Relaxed structures from a DFT study of a single Al adatom at an A step (with a square microfacet), with Ge in every second site of its edge, of Al(111)

They can include metastable forms and reference structures, such as a clean host or a free molecule. Learned potentials proposed many of the starting structures, and made any amorphous part.

A clean slab (Al78Ge2), relaxed in r2SCAN+rVV10 with the first 40 atoms held:
80
Lattice="11.284 0 0 0 11.6313 0 0 0 24.7" pbc="T T F"
Al 0 1.368 2
Al 2.821 1.368 2
Al 5.642 1.368 2
Al 8.463 1.368 2
Al 1.411 10.605 2.484
Al 4.231 10.605 2.484
Al 7.053 10.605 2.484
Al 9.874 10.605 2.484
Al 0 8.21 2.968
Al 2.821 8.21 2.968
Al 5.642 8.21 2.968
Al 8.463 8.21 2.968
Al 1.411 5.816 3.451
Al 4.231 5.816 3.451
Al 7.053 5.816 3.451
Al 9.874 5.816 3.451
Al 0 3.421 3.935
Al 2.821 3.421 3.935
Al 5.642 3.421 3.935
Al 8.463 3.421 3.935
Al 1.411 1.026 4.419
Al 4.231 1.026 4.419
Al 7.053 1.026 4.419
Al 9.874 1.026 4.419
Al 0 10.263 4.903
Al 2.821 10.263 4.903
Al 5.642 10.263 4.903
Al 8.463 10.263 4.903
Al 1.411 7.868 5.387
Al 4.231 7.868 5.387
Al 7.053 7.868 5.387
Al 9.874 7.868 5.387
Al 0 5.473 5.87
Al 2.821 5.473 5.87
Al 5.642 5.473 5.87
Al 8.463 5.473 5.87
Al 1.411 3.079 6.354
Al 4.231 3.079 6.354
Al 7.053 3.079 6.354
Al 9.874 3.079 6.354
Al 0.001 0.686 6.885
Al 2.82 0.686 6.885
Al 5.643 0.686 6.885
Al 8.462 0.686 6.885
Al 1.411 9.938 7.329
Al 4.231 9.936 7.322
Al 7.053 9.938 7.329
Al 9.874 9.936 7.322
Al 0 7.532 7.797
Al 2.821 7.532 7.797
Al 5.642 7.532 7.797
Al 8.463 7.532 7.797
Al 1.411 5.126 8.271
Al 4.231 5.129 8.254
Al 7.053 5.126 8.271
Al 9.874 5.129 8.254
Al 0.002 2.738 8.76
Al 2.82 2.738 8.76
Al 5.644 2.738 8.76
Al 8.462 2.738 8.76
Al 1.411 0.322 9.418
Al 4.231 0.32 9.395
Al 7.053 0.322 9.418
Al 9.874 0.32 9.395
Al 2.826 9.559 9.782
Al 5.637 9.559 9.782
Al 8.468 9.559 9.782
Al 11.279 9.559 9.782
Al 1.411 7.204 10.239
Al 4.231 7.176 10.244
Al 7.053 7.204 10.239
Al 9.874 7.176 10.244
Al 0.01 4.815 10.677
Al 2.811 4.815 10.677
Al 5.652 4.815 10.677
Al 8.453 4.815 10.677
Al 1.411 2.453 11.169
Ge 4.231 2.519 11.157
Al 7.053 2.453 11.169
Ge 9.874 2.519 11.157

A clean slab (Al78Ge2), relaxed in PBEsol with the first 40 atoms held:
80
Lattice="11.3542 0 0 0 11.7036 0 0 0 24.8536" pbc="T T F"
Al 0 1.377 2.012
Al 2.839 1.377 2.012
Al 5.677 1.377 2.012
Al 8.516 1.377 2.012
Al 1.419 10.671 2.499
Al 4.258 10.671 2.499
Al 7.096 10.671 2.499
Al 9.935 10.671 2.499
Al 0 8.261 2.986
Al 2.839 8.261 2.986
Al 5.677 8.261 2.986
Al 8.516 8.261 2.986
Al 1.419 5.852 3.473
Al 4.258 5.852 3.473
Al 7.096 5.852 3.473
Al 9.935 5.852 3.473
Al 0 3.442 3.96
Al 2.839 3.442 3.96
Al 5.677 3.442 3.96
Al 8.516 3.442 3.96
Al 1.419 1.033 4.447
Al 4.258 1.033 4.447
Al 7.096 1.033 4.447
Al 9.935 1.033 4.447
Al 0 10.327 4.933
Al 2.839 10.327 4.933
Al 5.677 10.327 4.933
Al 8.516 10.327 4.933
Al 1.419 7.917 5.42
Al 4.258 7.917 5.42
Al 7.096 7.917 5.42
Al 9.935 7.917 5.42
Al 0 5.508 5.907
Al 2.839 5.508 5.907
Al 5.677 5.508 5.907
Al 8.516 5.508 5.907
Al 1.419 3.098 6.394
Al 4.258 3.098 6.394
Al 7.096 3.098 6.394
Al 9.935 3.098 6.394
Al 0 0.684 6.923
Al 2.838 0.684 6.923
Al 5.677 0.684 6.923
Al 8.515 0.684 6.923
Al 1.419 9.994 7.369
Al 4.258 9.992 7.362
Al 7.096 9.994 7.369
Al 9.935 9.992 7.362
Al 0 7.568 7.834
Al 2.839 7.568 7.834
Al 5.677 7.568 7.834
Al 8.516 7.568 7.834
Al 1.419 5.144 8.316
Al 4.258 5.146 8.299
Al 7.096 5.144 8.316
Al 9.935 5.146 8.299
Al 0.003 2.737 8.802
Al 2.835 2.737 8.802
Al 5.68 2.737 8.802
Al 8.512 2.737 8.802
Al 1.419 0.3 9.474
Al 4.258 0.302 9.457
Al 7.096 0.3 9.474
Al 9.935 0.302 9.457
Al 2.842 9.597 9.824
Al 5.673 9.597 9.824
Al 8.519 9.597 9.824
Al 11.35 9.597 9.824
Al 1.419 7.223 10.282
Al 4.258 7.194 10.29
Al 7.096 7.223 10.282
Al 9.935 7.194 10.29
Al 0.009 4.818 10.728
Al 2.829 4.818 10.728
Al 5.687 4.818 10.728
Al 8.506 4.818 10.728
Al 1.419 2.435 11.219
Al 7.096 2.435 11.219
Ge 4.258 2.495 11.186
Ge 9.935 2.495 11.186

A clean slab (Al78Ge2), relaxed in RPBE with the first 40 atoms held:
80
Lattice="11.4993 0 0 0 11.8532 0 0 0 25.1713" pbc="T T F"
Al 0 1.395 2.038
Al 2.875 1.395 2.038
Al 5.75 1.395 2.038
Al 8.625 1.395 2.038
Al 1.437 10.807 2.531
Al 4.312 10.807 2.531
Al 7.187 10.807 2.531
Al 10.062 10.807 2.531
Al 0 8.367 3.024
Al 2.875 8.367 3.024
Al 5.75 8.367 3.024
Al 8.625 8.367 3.024
Al 1.437 5.927 3.517
Al 4.312 5.927 3.517
Al 7.187 5.927 3.517
Al 10.062 5.927 3.517
Al 0 3.486 4.01
Al 2.875 3.486 4.01
Al 5.75 3.486 4.01
Al 8.625 3.486 4.01
Al 1.437 1.046 4.503
Al 4.312 1.046 4.503
Al 7.187 1.046 4.503
Al 10.062 1.046 4.503
Al 0 10.459 4.996
Al 2.875 10.459 4.996
Al 5.75 10.459 4.996
Al 8.625 10.459 4.996
Al 1.437 8.018 5.489
Al 4.312 8.018 5.489
Al 7.187 8.018 5.489
Al 10.062 8.018 5.489
Al 0 5.578 5.982
Al 2.875 5.578 5.982
Al 5.75 5.578 5.982
Al 8.625 5.578 5.982
Al 1.437 3.138 6.475
Al 4.312 3.138 6.475
Al 7.187 3.138 6.475
Al 10.062 3.138 6.475
Al 0.001 0.694 7.009
Al 2.874 0.694 7.009
Al 5.751 0.694 7.009
Al 8.624 0.694 7.009
Al 4.312 10.118 7.447
Al 10.062 10.118 7.447
Al 1.437 10.123 7.456
Al 7.187 10.123 7.456
Al 0 7.66 7.924
Al 2.875 7.66 7.924
Al 5.75 7.66 7.924
Al 8.624 7.66 7.924
Al 1.437 5.201 8.414
Al 4.312 5.204 8.399
Al 7.187 5.201 8.414
Al 10.062 5.204 8.399
Al 0.001 2.763 8.92
Al 2.874 2.763 8.92
Al 5.75 2.763 8.92
Al 8.624 2.763 8.92
Al 1.437 0.302 9.599
Al 4.312 0.3 9.565
Al 7.187 0.302 9.599
Al 10.062 0.3 9.565
Al 2.878 9.714 9.931
Al 5.747 9.714 9.931
Al 8.627 9.714 9.931
Al 11.496 9.714 9.931
Al 1.437 7.311 10.401
Al 4.312 7.284 10.405
Al 7.187 7.311 10.401
Al 10.062 7.284 10.405
Al 0.009 4.881 10.852
Al 2.865 4.881 10.852
Al 5.759 4.881 10.852
Al 8.615 4.881 10.852
Al 1.437 2.472 11.366
Ge 4.312 2.525 11.374
Al 7.187 2.472 11.366
Ge 10.062 2.525 11.374
